Relaxed crystal structures

Ag3As2O7 (C2/c), relaxed in r2SCAN:
{"group": "C2/c", "cell": {"a": 16.636, "b": 5.796, "c": 8.765, "beta": 119.2}, "sites": [["Ag", "4a", 0, 0, 0], ["Ag", "8f", 0.2379, 0.1621, 0.7842], ["As", "8f", 0.1071, 0.3629, 0.3532], ["O", "4e", 0, 0.5099, 0.25], ["O", "8f", 0.1132, 0.195, 0.2019], ["O", "8f", 0.1091, 0.2132, 0.5205], ["O", "8f", 0.1894, 0.5608, 0.4285]]}

Ag6As4O13F (Cm), relaxed in r2SCAN:
{"group": "Cm", "cell": {"a": 15.647, "b": 9.071, "c": 5.721, "beta": 110.8}, "sites": [["Ag", "4b", 0, 0.1971, 0], ["Ag", "4b", 0.0217, 0.28, 0.5288], ["Ag", "4b", 0.2658, 0.2363, 0.961], ["As", "2a", 0.16, 0, 0.4732], ["As", "2a", 0.3751, 0, 0.6749], ["As", "2a", 0.6666, 0, 0.1957], ["As", "2a", 0.8804, 0, 0.406], ["O", "2a", 0.0829, 0, 0.1842], ["O", "2a", 0.2668, 0, 0.43], ["O", "2a", 0.4512, 0, 0.5314], ["O", "2a", 0.7706, 0, 0.442], ["O", "2a", 0.9566, 0, 0.6935], ["O", "4b", 0.1449, 0.342, 0.042], ["O", "4b", 0.1544, 0.1557, 0.6267], ["O", "4b", 0.3801, 0.1545, 0.8413], ["O", "4b", 0.3833, 0.344, 0.25], ["F", "2a", 0.6004, 0, 0.3821]]}

Ag3As2O6 (P63/mcm), relaxed in r2SCAN:
{"group": "P6_3/mcm", "cell": {"a": 4.957, "c": 13.068}, "sites": [["Ag", "6g", 0.33, 0, 0.25], ["As", "4d", "1/3", "2/3", 0], ["O", "12k", 0.3836, 0, 0.079]]}

Ag3As2O7 (P21/c), relaxed in r2SCAN:
{"group": "P2_1/a", "cell": {"a": 9.984, "b": 9.527, "c": 8.594, "beta": 121.43}, "sites": [["Ag", "4e", -0.0053, 0.0444, 0.281], ["Ag", "4e", 0.1207, 0.5169, 0.2335], ["Ag", "4e", 0.2842, 0.8335, 0.2684], ["As", "4e", 0.3077, 0.2327, 0.4369], ["As", "4e", 0.1029, 0.208, 1.0131], ["O", "4e", 0.3526, 0.4037, 0.4374], ["O", "4e", 0.1425, 0.2221, 0.4446], ["O", "4e", 0.4482, 0.128, 0.5911], ["O", "4e", 0.2651, 0.1568, 0.2276], ["O", "4e", 0.1036, 0.3853, 1.0074], ["O", "4e", 0.1419, 0.1386, 0.862], ["O", "4e", 0.9411, 0.1439, 1.0021]]}

Sr4Ag3As3I2 (R3m), relaxed in PBEsol:
{"group": "R3m", "cell": {"a": 4.504, "c": 59.238}, "sites": [["Sr", "3a", 0, 0, 0.035], ["Sr", "3a", 0, 0, 0.9653], ["Sr", "3a", 0, 0, 0.1049], ["Sr", "3a", 0, 0, 0.8954], ["Ag", "3a", 0, 0, 0.3335], ["Ag", "3a", 0, 0, 0.7366], ["Ag", "3a", 0, 0, 0.597], ["As", "3a", 0, 0, 0.6668], ["As", "3a", 0, 0, 0.4031], ["As", "3a", 0, 0, 0.2639], ["I", "3a", 0, 0, 0.8037], ["I", "3a", 0, 0, 0.53]]}

Ag3As2O7 (Pnma), relaxed in r2SCAN:
{"group": "Pnma", "cell": {"a": 6.051, "b": 14.29, "c": 8.001}, "sites": [["Ag", "4c", 0.4359, 0.25, -0.0923], ["Ag", "8d", 0.3783, 0.013, 0.1682], ["As", "8d", 0.4907, 0.1388, 0.5288], ["O", "4c", 0.3637, 0.25, 0.5002], ["O", "8d", 0.742, 0.1438, 0.4378], ["O", "8d", 0.5076, 0.1259, 0.7386], ["O", "8d", 0.3118, 0.0644, 0.4408]]}

Ag3As2O7 (P-421m), relaxed in r2SCAN:
{"group": "P-42_1m", "cell": {"a": 8.709, "c": 4.931}, "sites": [["Ag", "2a", 0, 0, 0], ["Ag", "4e", 0.3427, 0.1573, 0.5665], ["As", "4e", 0.132, 0.368, 0.9471], ["O", "2c", 0.5, 0, 0.204], ["O", "4e", 0.1213, 0.3787, 0.2814], ["O", "8f", 0.0848, 0.1998, 0.8022]]}
